Relaxed surfaces of GeTc2O6 (Pbcn)

Miller indices refer to the conventional cell with roughly a = 13.8 Å, b = 5.5 Å, c = 4.8 Å. A slab's termination, or an adsorbate's site, needn't be the most stable one. Unless it was free, the lattice is the bulk crystal's, which may come from another functional.

A (100) slab (4 Ge, 24 O and 8 Tc atoms), relaxed in r2SCAN with the first 12 atoms held:
36
Lattice="4.9486 0 0 0 5.5261 0 0 0 27.0005" pbc="T T F"
Tc 3.708 1.985 11.791
Tc 1.234 3.541 11.791
O 0.461 2.048 12.881
O 2.935 3.478 12.881
O 2.83 0.617 12.999
O 0.356 4.909 12.999
Ge 1.237 0.764 14.001
Ge 3.711 4.762 14.001
O 4.593 0.617 15.004
O 2.119 4.909 15.004
O 2.013 2.048 15.122
O 4.488 3.478 15.122
Ge 3.748 1.897 7.171
Ge 1.274 3.629 7.171
O 0.437 2.132 8.125
O 2.911 3.394 8.125
O 2.904 0.665 8.321
O 0.429 4.861 8.321
Tc 1.224 0.803 9.429
Tc 3.699 4.723 9.429
O 4.536 0.7 10.526
O 2.062 4.826 10.526
O 2.089 2.083 10.669
O 4.563 3.444 10.669
Tc 3.702 1.975 16.212
Tc 1.228 3.551 16.212
O 0.408 2.074 17.335
O 2.883 3.452 17.335
O 2.84 0.714 17.452
O 0.366 4.812 17.452
Tc 1.404 0.998 18.698
Tc 3.878 4.528 18.698
O 4.69 0.49 19.48
O 2.215 5.036 19.48
O 1.852 2.217 19.711
O 4.326 3.309 19.711

A (100) slab (8 Ge, 48 O and 16 Tc atoms), relaxed in r2SCAN:
72
Lattice="5.5261 0 0 0 9.8972 0 0 0 28.0027" pbc="T T F"
Ge 2.041 0.954 7.311
Ge 3.656 3.673 7.28
O 3.512 1.941 8.119
O 3.666 6.786 8.215
O 0.817 6.974 8.289
O 0.773 2.028 8.361
O 2.249 4.329 8.357
O 2.177 9.369 8.413
O 4.947 4.474 8.476
O 5.048 9.491 8.488
Tc 0.81 8.452 9.267
Tc 0.92 3.702 9.395
Tc 4.708 6.34 9.413
Tc 4.827 1.232 9.471
O 0.722 5.412 10.456
O 0.704 0.335 10.578
O 4.886 2.904 10.568
O 4.845 7.832 10.592
O 3.488 0.4 10.683
O 2.101 2.849 10.692
O 3.483 5.408 10.67
O 2.061 7.852 10.692
Tc 1.993 1.169 11.784
Tc 3.593 3.725 11.777
Tc 1.984 6.185 11.791
Tc 3.508 8.702 11.811
O 3.493 2.032 12.856
O 2.062 4.492 12.866
O 3.46 6.975 12.893
O 2.035 9.42 12.927
O 0.641 2.115 12.983
O 4.927 4.601 12.988
O 0.604 7.054 13.009
O 4.899 9.538 13.01
Ge 4.785 1.259 13.97
Ge 0.789 3.709 13.994
Ge 4.738 6.19 14.008
Ge 0.742 8.639 14.032
O 0.628 0.36 14.992
O 4.923 2.844 14.992
O 0.6 5.298 15.013
O 4.886 7.783 15.019
O 3.492 0.478 15.075
O 2.067 2.923 15.109
O 3.465 5.406 15.136
O 2.034 7.866 15.145
Tc 2.019 1.197 16.191
Tc 3.543 3.713 16.211
Tc 1.934 6.174 16.225
Tc 3.534 8.729 16.218
O 3.466 2.047 17.309
O 2.044 4.49 17.331
O 3.426 7.05 17.309
O 2.039 9.499 17.318
O 0.682 2.067 17.409
O 0.641 6.994 17.433
O 4.823 9.563 17.424
O 4.805 4.486 17.546
Tc 0.7 8.666 18.53
Tc 0.819 3.559 18.588
Tc 4.607 6.196 18.607
Tc 4.717 1.446 18.735
O 0.479 0.408 19.513
O 0.58 5.425 19.525
O 3.35 0.529 19.588
O 3.278 5.569 19.645
O 4.754 7.87 19.641
O 4.71 2.924 19.713
O 1.861 3.112 19.787
O 2.015 7.957 19.883
Ge 1.871 6.226 20.722
Ge 3.486 8.944 20.691

A (310) slab (12 Ge, 72 O and 24 Tc atoms), relaxed in r2SCAN:
108
Lattice="4.9486 0 0 0 21.4194 0 0 0 24.1085" pbc="T T F"
O 2.004 5.132 7.116
O 0.47 15.842 7.116
O 0.359 1.582 7.197
O 2.115 12.291 7.197
O 0.156 8.69 7.428
O 2.318 19.4 7.428
O 2.828 2.539 8.09
O 4.422 6.198 8.057
O 2.741 9.668 8.116
O 4.595 13.249 8.09
O 3.001 16.908 8.057
O 4.682 20.377 8.116
Tc 3.913 0.826 8.226
Tc 3.438 4.458 8.161
Tc 3.51 11.535 8.226
Tc 3.985 15.168 8.161
Ge 3.75 7.958 8.299
Ge 3.673 18.668 8.299
O 0.294 3.787 8.818
O 2.093 7.413 8.79
O 2.18 14.497 8.818
O 0.381 18.123 8.79
O 2.07 0.189 8.887
Tc 1.104 1.947 8.936
Tc 1.283 5.538 8.859
Ge 1.134 9.178 8.9
O 0.405 10.899 8.887
Tc 1.37 12.656 8.936
Tc 1.191 16.247 8.859
Ge 1.341 19.888 8.9
O 2.83 4.83 9.913
O 4.55 8.413 9.86
O 4.593 15.54 9.913
O 2.873 19.122 9.86
O 4.49 1.224 9.981
O 2.933 11.934 9.981
O 1.962 9.435 10.62
O 0.512 20.145 10.62
O 0.366 5.855 10.68
O 2.109 16.565 10.68
O 2.125 2.278 10.843
O 0.349 12.988 10.843
Tc 3.576 8.767 11.615
Tc 3.847 19.477 11.615
Ge 3.668 1.569 11.663
O 4.603 3.284 11.67
Tc 3.783 5.148 11.674
O 2.794 6.918 11.654
O 4.485 10.545 11.652
Ge 3.755 12.279 11.663
O 2.82 13.994 11.67
Tc 3.64 15.858 11.674
O 4.628 17.627 11.654
O 2.938 21.254 11.652
O 0.348 1.028 12.435
Ge 1.283 2.743 12.442
Tc 1.306 9.874 12.431
O 2.126 11.738 12.435
Ge 1.191 13.452 12.442
Tc 1.168 20.583 12.431
O 2.013 4.477 12.453
Tc 1.101 6.253 12.49
O 0.32 8.103 12.452
O 0.462 15.187 12.453
Tc 1.373 16.963 12.49
O 2.155 18.813 12.452
O 2.826 2.034 13.263
O 4.597 12.744 13.263
O 2.838 9.166 13.424
O 4.585 19.876 13.424
O 4.437 5.585 13.485
O 2.986 16.295 13.485
O 0.461 3.088 14.125
O 2.014 13.797 14.125
O 2.075 6.608 14.245
O 0.353 10.192 14.192
O 0.399 17.318 14.245
O 2.121 20.901 14.192
Tc 3.846 2.365 15.169
O 2.88 4.122 15.22
Ge 3.607 5.843 15.206
Tc 3.755 9.484 15.245
Tc 3.577 13.075 15.169
O 4.543 14.832 15.22
Ge 3.815 16.553 15.206
Tc 3.668 20.193 15.245
O 4.656 0.525 15.287
O 4.566 7.608 15.315
O 2.766 11.234 15.287
O 2.857 18.317 15.315
Ge 1.274 7.063 15.806
Ge 1.2 17.773 15.806
Tc 1.037 3.486 15.88
Tc 0.961 10.563 15.944
Tc 1.438 14.196 15.88
Tc 1.513 21.273 15.944
O 2.122 1.773 16.016
O 0.267 5.354 15.99
O 1.945 8.823 16.047
O 0.353 12.483 16.016
O 2.207 16.064 15.99
O 0.529 19.533 16.047
O 2.63 6.332 16.677
O 4.793 17.041 16.677
O 4.591 2.73 16.909
O 2.832 13.439 16.909
O 4.477 9.889 16.989
O 2.946 20.599 16.989

A (210) slab (12 Ge, 72 O and 24 Tc atoms), relaxed in r2SCAN:
108
Lattice="4.9486 0 0 0 17.4957 0 0 0 28.2818" pbc="T T F"
O 4.126 5.291 7.01
O 0.234 7.813 7.226
O 1.993 11.004 7.785
Tc 3.9 6.66 7.93
Ge 1.564 3.887 8.225
O 2.787 8.279 8.157
O 2.084 5.92 8.417
Tc 3.453 10.165 8.651
O 0.207 14.373 8.799
O 3.085 3.195 8.865
O 4.44 11.83 8.926
Tc 1.101 7.523 8.955
O 0.287 9.344 9.245
O 2.098 0.414 9.292
Ge 3.766 13.542 9.5
Tc 1.3 11.026 9.598
O 4.488 6.515 9.71
O 2.765 15.183 9.669
O 0.562 3.932 9.886
O 2.133 12.846 9.898
Tc 3.536 17.024 10.136
O 4.595 1.215 10.327
O 2.828 10.074 10.438
Ge 1.169 14.552 10.37
Tc 3.844 3.081 10.592
O 0.417 16.22 10.679
O 2.112 7.383 10.817
Tc 1.354 0.449 11.072
O 2.947 4.823 11.09
O 4.599 13.589 11.105
O 2.163 2.261 11.365
Ge 3.657 6.478 11.47
O 0.399 10.908 11.462
Tc 1.204 3.977 11.782
O 4.581 8.167 11.811
O 2.929 17.012 11.927
O 0.348 5.832 12.101
O 1.987 14.41 12.11
Tc 3.769 9.986 12.212
O 4.579 3.101 12.533
Ge 1.237 7.487 12.519
O 2.854 11.747 12.602
O 2.02 9.169 12.858
Tc 3.652 13.568 12.884
O 0.349 0.377 12.985
O 2.811 6.626 13.12
Tc 1.193 10.944 13.306
O 4.487 15.327 13.286
O 2.096 3.89 13.571
O 0.36 12.719 13.595
Ge 3.749 17.013 13.637
O 2.831 1.175 13.985
O 4.493 10.045 14.044
Tc 1.257 14.505 13.989
O 0.458 7.452 14.236
Tc 3.693 2.992 14.291
O 2.119 16.322 14.295
Ge 1.201 0.484 14.643
O 4.591 4.778 14.685
O 2.855 13.607 14.709
O 0.464 2.17 14.994
Tc 3.757 6.553 14.974
O 2.139 10.872 15.159
O 4.602 17.12 15.295
Tc 1.298 3.929 15.396
O 2.93 8.328 15.422
O 2.097 5.75 15.678
O 0.371 14.397 15.747
Ge 3.714 10.01 15.76
Tc 1.182 7.511 16.068
O 2.964 3.087 16.17
O 4.603 11.665 16.178
O 2.022 0.485 16.353
O 0.369 9.33 16.469
Tc 3.746 13.52 16.498
O 4.552 6.589 16.818
Ge 1.293 11.019 16.809
O 2.788 15.236 16.915
O 0.352 3.908 17.175
O 2.004 12.674 17.19
Tc 3.597 17.049 17.208
O 2.838 10.114 17.463
O 4.533 1.277 17.601
Tc 1.107 14.416 17.687
O 2.122 7.423 17.842
Ge 3.782 2.946 17.91
O 0.355 16.283 17.953
Tc 1.415 0.473 18.144
O 2.817 4.651 18.382
O 4.389 13.565 18.394
O 2.185 2.314 18.611
O 0.462 10.982 18.57
Tc 3.65 6.471 18.682
Ge 1.184 3.956 18.78
O 4.663 8.153 19.035
O 2.853 17.083 18.988
Tc 3.849 9.974 19.325
O 0.51 5.668 19.354
O 1.866 14.303 19.415
O 4.743 3.124 19.481
Tc 1.498 7.333 19.629
O 2.867 11.577 19.863
O 2.163 9.218 20.122
Ge 3.386 13.61 20.054
Tc 1.05 10.838 20.35
O 2.957 6.494 20.495
O 4.716 9.685 21.054
O 0.823 12.208 21.267
